Relaxed structures from a DFT study of As on S's site in free-standing monolayer 1T-SnS2

They can include metastable forms and reference structures, such as a clean host or a free molecule. Learned potentials proposed many of the starting structures, and made any amorphous part.

A slab (AsS71Sn36, net moment 1 μB), relaxed in HSE06:
108
Lattice="21.9573 0 0 -10.9787 19.0156 0 0 0 19" pbc="T T F"
S 5.49 1.057 8.023
S 9.149 1.056 7.985
S 12.807 1.055 7.985
S 16.465 1.057 8.023
S 3.669 4.23 8.048
S 7.321 4.228 8
S 10.98 4.228 7.984
S 14.639 4.227 8.001
S -1.827 7.388 8.028
S 1.827 7.389 8.027
S 5.49 7.395 8.002
S 9.149 7.396 7.989
S 12.81 7.396 7.989
S 16.47 7.393 8.004
S -3.657 10.562 7.987
S 0 10.559 7.992
S 3.657 10.562 7.987
S 7.321 10.565 7.985
S 10.979 10.568 7.99
S 14.637 10.565 7.986
S -5.488 13.734 7.986
S -1.829 13.732 7.979
S 1.828 13.731 7.978
S 5.488 13.733 7.986
S 9.151 13.738 8.003
S 12.807 13.739 8.004
S -7.32 16.904 8.023
S -3.66 16.903 7.989
S -0.001 16.901 7.978
S 3.659 16.902 7.989
S 7.318 16.902 8.023
S 1.841 1.059 8.101
S 20.11 1.052 8.095
S 0.003 4.218 8.116
S 18.294 4.227 8.053
S 10.978 16.91 8.056
Sn 9.16 3.168 9.438
Sn 12.799 3.168 9.439
Sn 10.98 6.342 9.439
Sn -5.492 9.517 9.44
Sn -1.83 9.513 9.449
Sn 1.831 9.514 9.449
Sn 5.493 9.518 9.44
Sn 9.151 9.51 9.439
Sn 12.808 9.509 9.439
Sn -7.313 12.673 9.44
Sn -3.658 12.677 9.432
Sn 0 12.678 9.431
Sn 3.657 12.677 9.431
Sn 7.313 12.672 9.44
Sn -5.483 15.841 9.446
Sn -1.828 15.844 9.429
Sn 1.827 15.844 9.429
Sn 5.482 15.84 9.446
Sn -3.651 19.012 9.446
Sn 0 19.013 9.43
Sn 3.65 19.012 9.445
Sn 1.925 3.213 9.55
Sn 5.529 3.166 9.479
Sn 16.431 3.165 9.482
Sn 0 6.346 9.508
Sn 7.328 6.344 9.451
Sn 14.632 6.343 9.451
Sn -3.673 6.368 9.485
Sn 3.676 6.371 9.481
Sn 10.979 12.673 9.452
Sn -9.13 15.826 9.484
Sn 9.129 15.824 9.482
Sn -7.308 19.009 9.498
Sn 7.306 19.008 9.497
Sn 20.039 3.203 9.554
Sn 10.973 18.94 9.554
S 7.361 2.11 10.907
S 10.979 2.11 10.887
S 14.596 2.109 10.908
S 5.513 5.294 10.914
S 9.159 5.284 10.891
S 12.8 5.283 10.891
S 16.445 5.293 10.916
S -3.676 8.487 10.91
S 0 8.479 10.918
S 3.677 8.487 10.909
S 7.325 8.46 10.892
S 10.979 8.453 10.889
S 14.634 8.459 10.892
S -5.486 11.623 10.888
S -1.829 11.63 10.888
S 1.829 11.63 10.887
S 5.486 11.623 10.888
S 9.146 11.615 10.892
S 12.812 11.615 10.892
S -7.296 14.76 10.908
S -3.65 14.785 10.886
S 0 14.789 10.88
S 3.649 14.784 10.886
S 7.295 14.759 10.908
S 10.978 14.769 10.916
S -5.462 17.946 10.912
S 5.461 17.944 10.912
S -1.821 17.953 10.886
S 1.82 17.953 10.886
As 0.002 2.121 11.022
S 3.756 2.109 10.966
S 18.2 2.105 10.969
S -1.872 5.358 10.968
S 1.876 5.359 10.967
S -9.098 17.889 10.965
S 9.094 17.887 10.967

A slab (AsS71Sn36, charge -1), relaxed in r2SCAN+rVV10:
108
Lattice="21.931 0 0 -10.9655 18.9928 0 0 0 19" pbc="T T F"
S 1.854 1.039 7.935
S 20.078 1.039 7.935
S 5.487 1.054 7.911
S 9.137 1.053 7.878
S 12.794 1.054 7.878
S 16.445 1.055 7.91
S 7.297 4.217 7.902
S 10.965 4.219 7.881
S 14.633 4.218 7.901
S -0.001 4.251 7.934
S -1.829 7.39 7.909
S 1.83 7.392 7.909
S 5.473 7.377 7.902
S 9.134 7.383 7.884
S 12.797 7.383 7.884
S 16.457 7.376 7.902
S -3.654 10.552 7.879
S 0 10.553 7.877
S 3.655 10.553 7.878
S 7.31 10.552 7.882
S 10.966 10.558 7.886
S 14.622 10.552 7.882
S -5.482 13.718 7.88
S -1.828 13.718 7.866
S 1.828 13.718 7.867
S 5.482 13.716 7.88
S 9.142 13.729 7.906
S 12.789 13.729 7.905
S -7.308 16.88 7.913
S -3.657 16.883 7.879
S 0 16.883 7.866
S 3.655 16.882 7.878
S 7.307 16.878 7.911
S 3.613 4.199 7.979
S 18.317 4.198 7.979
S 10.965 16.928 7.983
Sn 10.966 0.001 9.337
Sn 9.135 3.162 9.348
Sn 12.794 3.162 9.348
Sn 10.965 6.329 9.345
Sn -5.479 9.496 9.348
Sn 5.48 9.497 9.349
Sn 9.138 9.497 9.345
Sn 12.793 9.497 9.345
Sn -3.655 12.661 9.337
Sn -0.001 12.662 9.331
Sn 3.655 12.662 9.338
Sn -1.83 15.829 9.331
Sn 1.828 15.829 9.332
Sn 3.644 0.008 9.394
Sn 7.307 0.001 9.355
Sn 14.626 0.001 9.353
Sn 18.289 0.008 9.392
Sn 5.473 3.156 9.394
Sn 16.455 3.157 9.393
Sn -3.643 6.329 9.395
Sn 0.001 6.318 9.389
Sn 3.644 6.33 9.396
Sn 7.304 6.327 9.36
Sn 14.627 6.328 9.361
Sn -1.826 9.493 9.353
Sn 1.826 9.494 9.352
Sn -7.309 12.664 9.351
Sn 7.308 12.664 9.352
Sn 10.965 12.671 9.366
Sn -9.134 15.839 9.398
Sn -5.486 15.83 9.355
Sn 5.484 15.829 9.354
Sn 9.131 15.839 9.398
Sn 0.002 0.048 9.486
Sn -1.788 3.141 9.488
Sn 1.784 3.142 9.484
S 7.343 2.109 10.828
S 10.965 2.108 10.808
S 14.587 2.108 10.828
S 5.502 5.288 10.847
S 9.146 5.277 10.814
S 12.785 5.277 10.814
S 16.429 5.287 10.847
S 7.317 8.447 10.814
S 10.966 8.44 10.809
S 14.615 8.448 10.815
S -3.67 8.471 10.828
S 0 8.469 10.825
S 3.67 8.473 10.828
S -5.48 11.607 10.809
S -1.827 11.618 10.804
S 1.826 11.618 10.804
S 5.48 11.607 10.81
S 9.136 11.597 10.817
S 12.796 11.597 10.817
S -7.292 14.744 10.831
S 7.29 14.743 10.831
S -3.645 14.767 10.804
S -0.001 14.774 10.794
S 3.644 14.768 10.805
S -5.458 17.923 10.828
S -1.818 17.932 10.804
S 1.819 17.933 10.804
S 5.459 17.924 10.826
S 3.739 2.087 10.892
S 18.19 2.088 10.891
S -1.848 5.361 10.891
S 1.848 5.362 10.89
S 10.965 14.752 10.851
S -9.075 17.878 10.893
S 9.075 17.877 10.893
As 0.001 2.109 11.134

A slab (AsS71Sn36, charge -1), relaxed in HSE06:
108
Lattice="21.9573 0 0 -10.9787 19.0156 0 0 0 19" pbc="T T F"
S 5.494 1.06 7.923
S 9.149 1.061 7.887
S 12.809 1.061 7.888
S 16.465 1.06 7.927
S 7.303 4.225 7.928
S 10.978 4.229 7.905
S 14.654 4.225 7.928
S -1.833 7.395 7.931
S 1.834 7.395 7.931
S 5.48 7.381 7.929
S 9.145 7.392 7.915
S 12.812 7.392 7.915
S 16.477 7.381 7.928
S -3.661 10.56 7.889
S 0 10.561 7.885
S 3.662 10.56 7.89
S 7.321 10.562 7.903
S 10.978 10.568 7.912
S 14.635 10.561 7.901
S -5.492 13.732 7.884
S -1.831 13.731 7.865
S 1.832 13.732 7.866
S 5.492 13.732 7.886
S 9.155 13.748 7.922
S 12.801 13.748 7.921
S -7.319 16.9 7.92
S -3.66 16.904 7.878
S 0 16.906 7.865
S 3.661 16.904 7.88
S 7.319 16.9 7.923
S 1.858 1.043 7.952
S 20.099 1.043 7.956
S 3.616 4.202 8.008
S 18.341 4.201 8.009
S -0.002 4.259 7.96
S 10.978 16.955 8
Sn 7.317 0 9.343
Sn 10.979 0.001 9.325
Sn 14.641 0 9.345
Sn -1.829 9.505 9.349
Sn 1.829 9.505 9.349
Sn -7.318 12.681 9.347
Sn -3.66 12.677 9.324
Sn 0 12.676 9.315
Sn 3.66 12.677 9.326
Sn 7.317 12.681 9.349
Sn -5.491 15.849 9.34
Sn -1.831 15.847 9.312
Sn 1.831 15.847 9.313
Sn 5.491 15.849 9.343
Sn 3.65 0.007 9.389
Sn 18.309 0.007 9.394
Sn 5.481 3.157 9.405
Sn 9.147 3.166 9.353
Sn 12.81 3.166 9.353
Sn 16.475 3.158 9.406
Sn -3.646 6.337 9.408
Sn 0 6.326 9.401
Sn 3.647 6.337 9.409
Sn 7.312 6.334 9.376
Sn 10.978 6.338 9.361
Sn 14.645 6.335 9.376
Sn -5.486 9.508 9.352
Sn 5.486 9.508 9.353
Sn 9.148 9.509 9.359
Sn 12.808 9.509 9.358
Sn 10.978 12.687 9.37
Sn -9.143 15.86 9.397
Sn 9.143 15.86 9.399
Sn 0.001 0.05 9.487
Sn -1.789 3.145 9.499
Sn 1.787 3.145 9.492
S 7.356 2.104 10.814
S 10.978 2.105 10.791
S 14.601 2.105 10.815
S 5.507 5.29 10.844
S 9.157 5.28 10.811
S 12.8 5.281 10.81
S 16.45 5.292 10.844
S -3.673 8.488 10.816
S 0 8.486 10.81
S 3.672 8.488 10.818
S 7.322 8.46 10.81
S 10.979 8.453 10.808
S 14.635 8.46 10.809
S -5.485 11.625 10.789
S -1.829 11.635 10.776
S 1.828 11.635 10.777
S 5.484 11.625 10.79
S 9.144 11.616 10.807
S 12.813 11.617 10.805
S -7.295 14.763 10.808
S -3.648 14.785 10.773
S 0 14.791 10.761
S 3.648 14.786 10.774
S 7.295 14.763 10.811
S 10.979 14.773 10.836
S -5.46 17.941 10.801
S 5.461 17.942 10.804
S -1.819 17.95 10.774
S 1.819 17.95 10.775
S 3.746 2.081 10.882
S 18.209 2.083 10.886
S -1.849 5.372 10.889
S 1.849 5.371 10.888
S -9.08 17.899 10.877
S 9.082 17.899 10.88
As 0.002 2.111 11.135

A slab (AsS71Sn36, charge -2, net moment 1 μB), relaxed in r2SCAN+rVV10:
108
Lattice="21.931 0 0 -10.9655 18.9928 0 0 0 19" pbc="T T F"
S 1.859 1.036 7.934
S 9.139 1.045 7.882
S 16.446 1.048 7.913
S 20.076 1.04 7.932
S 5.488 1.056 7.916
S 12.794 1.055 7.883
S 7.288 4.226 7.91
S 10.978 4.23 7.887
S 14.628 4.225 7.909
S -0.001 4.257 7.933
S -1.829 7.381 7.912
S 1.831 7.39 7.914
S 5.476 7.364 7.909
S 9.134 7.384 7.896
S 12.799 7.371 7.893
S 16.458 7.375 7.91
S -3.664 10.558 7.881
S 0.01 10.558 7.88
S 3.648 10.558 7.881
S 7.324 10.558 7.887
S 10.956 10.565 7.893
S 14.632 10.558 7.886
S -5.482 13.707 7.881
S -1.827 13.718 7.871
S 1.83 13.706 7.869
S 5.483 13.718 7.883
S 9.146 13.721 7.91
S 12.788 13.732 7.911
S -7.316 16.885 7.914
S -3.645 16.889 7.881
S -0.009 16.891 7.869
S 3.666 16.889 7.88
S 7.303 16.885 7.913
S 3.626 4.204 7.984
S 18.323 4.204 7.982
S 10.975 16.932 7.984
Sn 10.967 0.002 9.343
Sn -3.655 12.662 9.343
Sn 0.001 12.662 9.337
Sn 3.657 12.663 9.342
Sn -1.827 15.829 9.338
Sn 1.83 15.829 9.337
Sn 3.646 0.007 9.396
Sn 7.309 0.002 9.359
Sn 14.625 0.001 9.358
Sn 18.289 0.008 9.396
Sn 5.477 3.157 9.404
Sn 9.138 3.164 9.357
Sn 12.795 3.164 9.357
Sn 16.456 3.156 9.404
Sn -3.642 6.331 9.403
Sn 0.001 6.319 9.394
Sn 3.646 6.331 9.404
Sn 7.306 6.329 9.373
Sn 10.967 6.332 9.358
Sn 14.628 6.329 9.373
Sn -5.48 9.497 9.355
Sn -1.826 9.495 9.357
Sn 1.828 9.495 9.357
Sn 5.482 9.498 9.356
Sn 9.139 9.498 9.358
Sn 12.794 9.497 9.357
Sn -7.308 12.665 9.356
Sn 7.31 12.665 9.357
Sn 10.967 12.67 9.374
Sn -9.131 15.839 9.405
Sn -5.483 15.83 9.358
Sn 5.486 15.83 9.358
Sn 9.133 15.839 9.405
Sn 0.001 0.048 9.483
Sn -1.786 3.143 9.483
Sn 1.787 3.143 9.488
S 7.338 2.101 10.839
S 10.975 2.102 10.819
S 14.579 2.101 10.838
S 9.146 5.288 10.829
S 12.787 5.277 10.827
S 7.325 8.443 10.828
S 10.956 8.436 10.826
S 14.628 8.443 10.828
S -3.676 8.469 10.837
S 0.009 8.466 10.832
S 3.66 8.47 10.838
S -5.479 11.609 10.816
S -1.826 11.629 10.812
S 1.829 11.618 10.81
S 5.48 11.619 10.818
S 9.136 11.601 10.827
S 12.798 11.613 10.829
S -7.297 14.74 10.838
S 7.281 14.741 10.839
S -3.635 14.763 10.812
S -0.009 14.767 10.804
S 3.657 14.762 10.812
S -5.457 17.934 10.833
S -1.817 17.933 10.811
S 1.819 17.944 10.812
S 5.461 17.925 10.831
S 3.741 2.084 10.898
S 18.203 2.083 10.897
S 5.501 5.287 10.859
S 16.433 5.296 10.859
S -1.845 5.361 10.896
S 1.847 5.365 10.897
S 10.975 14.749 10.86
S -9.074 17.881 10.898
S 9.077 17.889 10.898
As -0.008 2.106 11.131

A slab (AsS71Sn36, charge -2, net moment 1 μB), relaxed in r2SCAN+rVV10:
108
Lattice="21.931 0 0 -10.9655 18.9928 0 0 0 19" pbc="T T F"
S 1.86 1.036 7.933
S 9.141 1.046 7.884
S 16.447 1.048 7.914
S 20.077 1.039 7.931
S 5.489 1.057 7.916
S 12.795 1.056 7.885
S 7.289 4.226 7.913
S 10.978 4.23 7.89
S 14.629 4.225 7.912
S 0 4.257 7.933
S -1.828 7.381 7.914
S 1.832 7.39 7.916
S 5.477 7.364 7.912
S 9.135 7.383 7.899
S 12.8 7.371 7.897
S 16.459 7.375 7.913
S -3.663 10.557 7.883
S 0.011 10.557 7.882
S 3.648 10.558 7.883
S 7.325 10.557 7.889
S 10.957 10.564 7.896
S 14.632 10.557 7.889
S -5.481 13.707 7.883
S -1.827 13.718 7.873
S 1.831 13.705 7.87
S 5.484 13.717 7.884
S 9.146 13.72 7.91
S 12.789 13.731 7.911
S -7.314 16.884 7.914
S -3.644 16.889 7.882
S -0.008 16.891 7.87
S 3.666 16.889 7.88
S 7.303 16.884 7.913
S 3.628 4.205 7.985
S 18.324 4.204 7.983
S 10.976 16.932 7.982
Sn 10.968 0.001 9.344
Sn -3.654 12.662 9.345
Sn 0.002 12.662 9.339
Sn 3.658 12.662 9.344
Sn -1.826 15.829 9.339
Sn 1.83 15.829 9.338
Sn 3.646 0.006 9.396
Sn 7.31 0.002 9.36
Sn 14.626 0.001 9.358
Sn 18.29 0.008 9.395
Sn 5.478 3.157 9.407
Sn 9.139 3.164 9.36
Sn 12.796 3.164 9.36
Sn 16.456 3.156 9.405
Sn -3.641 6.331 9.405
Sn 0.002 6.319 9.395
Sn 3.646 6.331 9.406
Sn 7.307 6.328 9.377
Sn 10.968 6.331 9.362
Sn 14.628 6.329 9.376
Sn -5.479 9.497 9.358
Sn -1.825 9.495 9.359
Sn 1.829 9.495 9.359
Sn 5.482 9.497 9.359
Sn 9.14 9.497 9.361
Sn 12.795 9.497 9.361
Sn -7.307 12.664 9.358
Sn 7.311 12.665 9.358
Sn 10.967 12.669 9.375
Sn -9.13 15.839 9.404
Sn -5.482 15.829 9.358
Sn 5.487 15.83 9.358
Sn 9.134 15.839 9.404
Sn 0.002 0.048 9.481
Sn -1.785 3.142 9.482
Sn 1.788 3.142 9.487
S 7.338 2.1 10.842
S 10.976 2.101 10.821
S 14.581 2.1 10.84
S 9.147 5.288 10.833
S 12.789 5.277 10.831
S 7.325 8.443 10.832
S 10.957 8.435 10.83
S 14.629 8.442 10.832
S -3.675 8.468 10.839
S 0.01 8.465 10.834
S 3.661 8.47 10.841
S -5.479 11.609 10.818
S -1.825 11.629 10.814
S 1.829 11.618 10.812
S 5.481 11.619 10.82
S 9.137 11.601 10.829
S 12.799 11.613 10.831
S -7.296 14.741 10.838
S 7.282 14.741 10.839
S -3.635 14.763 10.813
S -0.008 14.767 10.805
S 3.658 14.762 10.813
S -5.457 17.934 10.833
S -1.817 17.933 10.812
S 1.821 17.944 10.813
S 5.462 17.925 10.832
S 3.741 2.083 10.898
S 18.204 2.082 10.897
S 5.502 5.286 10.862
S 16.435 5.295 10.861
S -1.843 5.36 10.897
S 1.848 5.363 10.898
S 10.976 14.749 10.86
S -9.074 17.881 10.896
S 9.078 17.888 10.896
As -0.007 2.105 11.13

A slab (AsS71Sn36, charge +2, net moment 1 μB), relaxed in HSE06:
108
Lattice="21.9573 0 0 -10.9787 19.0156 0 0 0 19" pbc="T T F"
S 3.811 4.317 7.478
S 10.967 16.739 7.484
S 1.739 1.113 7.647
S 5.479 1.071 7.637
S 7.382 4.231 7.644
S 5.533 7.418 7.633
S 5.491 13.711 7.647
S 9.145 13.673 7.625
S 12.827 13.683 7.631
S -7.34 16.913 7.631
S 9.159 1.062 7.691
S 12.833 1.06 7.74
S 0.025 4.22 7.674
S 11.024 4.218 7.714
S -1.837 7.399 7.72
S 1.836 7.401 7.66
S 9.193 7.383 7.673
S 12.851 7.369 7.725
S 7.34 10.542 7.653
S 11.006 10.526 7.666
S 14.66 10.533 7.695
S -3.663 10.565 7.698
S -0.006 10.572 7.668
S 3.672 10.559 7.65
S -5.495 13.737 7.671
S -1.84 13.746 7.673
S 1.823 13.739 7.657
S -3.672 16.916 7.669
S -0.005 16.916 7.687
S 3.65 16.914 7.686
S 7.311 16.882 7.662
S 16.491 1.077 7.824
S 20.089 1.056 7.763
S 14.682 4.216 7.78
S 16.505 7.354 7.77
S 18.325 4.147 7.889
Sn 2.076 3.32 8.821
Sn 10.932 18.751 8.825
Sn 5.574 3.18 9.063
Sn 9.18 3.167 9.142
Sn -1.716 3.282 9.119
Sn 7.361 6.348 9.104
Sn 3.719 6.412 9.071
Sn 5.515 9.518 9.109
Sn 9.171 9.492 9.124
Sn -1.823 9.554 9.147
Sn 1.847 9.559 9.11
Sn 7.317 12.634 9.105
Sn 10.991 12.631 9.093
Sn -7.307 12.66 9.122
Sn -3.658 12.694 9.132
Sn -0.001 12.695 9.116
Sn 3.653 12.672 9.101
Sn 9.112 15.736 9.07
Sn -5.486 15.847 9.111
Sn -1.833 15.849 9.13
Sn 1.817 15.834 9.126
Sn 5.453 15.788 9.108
Sn 12.828 15.778 9.051
Sn -7.317 19.012 9.072
Sn -3.653 19.011 9.12
Sn 12.803 3.158 9.202
Sn 11.002 6.333 9.162
Sn 14.647 6.345 9.224
Sn 0.028 6.459 9.168
Sn -5.481 9.527 9.174
Sn 12.825 9.493 9.153
Sn 7.281 18.897 9.186
Sn -0.004 19.006 9.158
Sn 3.637 18.976 9.201
Sn 16.403 3.179 9.287
Sn -3.643 6.409 9.269
S -9.25 18.022 10.445
S 3.582 2.161 10.454
S 1.855 5.208 10.479
S 5.481 5.271 10.514
S 10.986 14.788 10.508
S 9.23 17.912 10.513
S 7.297 2.112 10.569
S 10.964 2.097 10.626
S 9.147 5.275 10.588
S 12.816 5.271 10.647
S 7.328 8.44 10.565
S 10.989 8.447 10.599
S 0.055 8.524 10.602
S 3.672 8.45 10.558
S 14.655 8.464 10.637
S 1.842 11.638 10.568
S 5.491 11.61 10.561
S 9.162 11.611 10.56
S 12.815 11.627 10.575
S -5.49 11.655 10.599
S -1.82 11.651 10.588
S -7.34 14.819 10.554
S -3.674 14.811 10.579
S -0.006 14.791 10.58
S 3.65 14.756 10.571
S 7.32 14.751 10.554
S 5.468 17.839 10.618
S 1.811 17.928 10.619
S -5.534 17.983 10.553
S -1.853 17.958 10.59
S 14.614 2.073 10.692
S 16.504 5.281 10.706
S -1.75 5.468 10.656
S -3.644 8.526 10.652
S 18.013 1.764 11.014
As 20.1 2.258 11.522

A slab (AsS71Sn36, charge +1, net moment 2 μB), relaxed in HSE06:
108
Lattice="21.9573 0 0 -10.9787 19.0156 0 0 0 19" pbc="T T F"
S 18.207 4.276 7.889
S 12.799 1.058 8.036
S 16.468 1.053 8.015
S 0.044 4.211 8.034
S 10.97 4.227 8.043
S 14.611 4.231 8.005
S -1.83 7.4 8.004
S 1.843 7.397 8.021
S 5.506 7.401 8.033
S 9.151 7.395 8.042
S 12.799 7.402 8.031
S 16.449 7.417 8.003
S -3.667 10.574 8.034
S -0.003 10.57 8.022
S 3.662 10.568 8.02
S 7.326 10.563 8.029
S 10.981 10.566 8.047
S 14.632 10.573 8.045
S -1.84 13.743 8.047
S 1.823 13.738 8.028
S 5.489 13.733 8.025
S 9.155 13.723 8.045
S -0.013 16.907 8.047
S 3.656 16.903 8.027
S 7.327 16.893 8.038
S 20.167 1.021 8.057
S 5.457 1.054 8.13
S 9.132 1.057 8.069
S 3.691 4.234 8.064
S 7.32 4.221 8.066
S -5.498 13.748 8.072
S 12.811 13.739 8.076
S -7.335 16.93 8.135
S -3.679 16.913 8.087
S 10.986 16.888 8.098
S 1.791 1.072 8.23
Sn 19.99 3.248 9.224
Sn 16.42 3.169 9.436
Sn -3.683 6.38 9.43
Sn 7.326 -0.002 9.547
Sn 9.163 3.171 9.513
Sn 12.797 3.17 9.484
Sn 7.334 6.348 9.503
Sn 10.98 6.341 9.495
Sn 14.625 6.346 9.464
Sn 0.003 6.368 9.457
Sn 3.692 6.391 9.491
Sn -5.495 9.518 9.484
Sn -1.831 9.526 9.47
Sn 1.831 9.525 9.469
Sn 5.496 9.524 9.478
Sn 9.152 9.507 9.495
Sn 12.807 9.506 9.497
Sn -7.313 12.665 9.518
Sn -3.659 12.682 9.502
Sn -0.003 12.685 9.483
Sn 3.655 12.681 9.473
Sn 7.309 12.664 9.483
Sn 10.978 12.66 9.513
Sn -5.484 15.842 9.55
Sn -1.831 15.847 9.512
Sn 1.822 15.846 9.484
Sn 5.475 15.838 9.477
Sn 9.12 15.794 9.513
Sn -0.004 19.013 9.501
Sn 3.644 19.008 9.475
Sn 7.297 18.999 9.478
Sn 5.538 3.175 9.551
Sn 1.945 3.273 9.55
Sn 12.828 15.802 9.566
Sn 10.946 18.868 9.61
Sn -7.306 19.007 9.639
S -1.833 5.219 10.84
S 14.652 2.115 10.923
S 18.352 2.153 10.852
S 12.823 5.281 10.932
S 16.489 5.272 10.881
S -3.651 8.437 10.919
S 10.982 8.449 10.946
S 14.648 8.439 10.933
S -0.009 8.451 10.917
S 3.663 8.483 10.933
S 7.316 8.461 10.941
S -1.826 11.616 10.938
S 1.826 11.622 10.927
S 5.48 11.623 10.931
S 9.138 11.615 10.947
S 0.005 14.787 10.946
S 3.654 14.791 10.931
S 7.289 14.766 10.945
S 1.833 17.959 10.94
S 5.479 17.967 10.928
S 3.707 2.145 11.04
S 7.351 2.119 10.993
S 10.995 2.113 10.954
S 5.494 5.307 10.959
S 9.158 5.288 10.955
S 1.848 5.367 10.954
S -5.478 11.605 10.956
S 12.81 11.608 10.961
S -7.303 14.756 11
S -3.649 14.781 10.974
S 10.961 14.769 10.975
S -5.465 17.948 11.031
S 9.07 17.89 10.986
S -1.816 17.956 10.972
As 0.086 2.067 11.111
S -9.134 17.892 11.06

A slab (AsS71Sn36, charge +1), relaxed in HSE06:
108
Lattice="21.9573 0 0 -10.9787 19.0156 0 0 0 19" pbc="T T F"
S 0.106 4.289 7.706
S 3.852 4.3 7.794
S 1.859 7.418 7.891
S 5.544 7.415 7.947
S -1.853 7.46 7.867
S -0.006 10.608 7.941
S 20.056 0.873 7.96
S 7.383 4.215 8.021
S 14.631 4.221 8.022
S 18.293 4.159 7.969
S 9.189 7.382 8.017
S 12.831 7.382 8.037
S 16.472 7.378 7.999
S 7.34 10.548 7.992
S -3.685 10.612 7.977
S 3.669 10.567 7.959
S 11.001 10.551 8.029
S 14.636 10.573 8.028
S 5.477 13.714 8.004
S 9.161 13.7 8.025
S -1.853 13.776 8.02
S 1.819 13.758 8.003
S 16.511 1.042 8.15
S 5.452 1.05 8.075
S 9.153 1.06 8.089
S 12.836 1.056 8.113
S 11.016 4.209 8.072
S -5.52 13.784 8.054
S 12.802 13.764 8.077
S -3.692 16.929 8.08
S -0.011 16.927 8.067
S 3.652 16.913 8.066
S 7.294 16.851 8.06
S -7.378 16.954 8.129
S 1.651 1.071 8.183
S 10.965 16.963 8.185
Sn -1.667 3.175 9.008
Sn 2.053 3.309 9.072
Sn -0.015 6.416 9.287
Sn 3.7 6.39 9.343
Sn 16.417 3.195 9.424
Sn 7.351 6.344 9.448
Sn -3.62 6.394 9.407
Sn 1.829 9.542 9.379
Sn 5.498 9.506 9.425
Sn -1.832 9.553 9.379
Sn -0.009 12.699 9.437
Sn 3.649 12.669 9.437
Sn 7.307 0.004 9.534
Sn 5.563 3.17 9.456
Sn 9.183 3.169 9.524
Sn 12.82 3.158 9.546
Sn 11.003 6.334 9.498
Sn 14.658 6.346 9.484
Sn -5.481 9.537 9.45
Sn 9.166 9.495 9.468
Sn 12.826 9.5 9.485
Sn 7.304 12.632 9.457
Sn 10.991 12.646 9.498
Sn -7.327 12.694 9.5
Sn -3.673 12.709 9.468
Sn 9.124 15.74 9.51
Sn 1.82 15.842 9.496
Sn 5.472 15.796 9.498
Sn -5.516 15.874 9.542
Sn -1.844 15.86 9.51
Sn -0.001 19.009 9.544
Sn 3.607 0.022 9.587
Sn 12.772 15.854 9.591
Sn 7.34 18.898 9.565
Sn 3.664 18.982 9.573
Sn 10.786 18.975 9.775
S 1.78 5.185 10.689
S -1.78 5.371 10.712
S 3.592 2.238 10.844
S 5.459 5.298 10.848
S 3.634 8.419 10.841
S 0.02 8.459 10.799
S 16.558 5.238 10.884
S 9.155 5.291 10.943
S 7.313 8.436 10.895
S 10.996 8.439 10.935
S 14.682 8.438 10.925
S -3.639 8.486 10.861
S -5.484 11.632 10.923
S -1.826 11.621 10.879
S 1.822 11.609 10.872
S 5.462 11.569 10.894
S 9.142 11.582 10.921
S 12.826 11.591 10.947
S 3.639 14.75 10.93
S 7.273 14.675 10.939
S -0.008 14.78 10.933
S 7.318 2.134 10.967
S 10.999 2.113 10.998
S 14.724 2.125 10.988
S 12.853 5.282 10.956
S 10.963 14.712 10.987
S -7.329 14.796 10.991
S -3.669 14.798 10.957
S 1.818 17.942 10.992
S 5.47 17.892 10.991
S -5.511 17.996 11.001
S -1.843 17.963 10.982
S 9.02 17.67 11.077
S -9.178 17.991 11.074
S 18.611 1.792 11.222
As -1.085 2.096 11.294
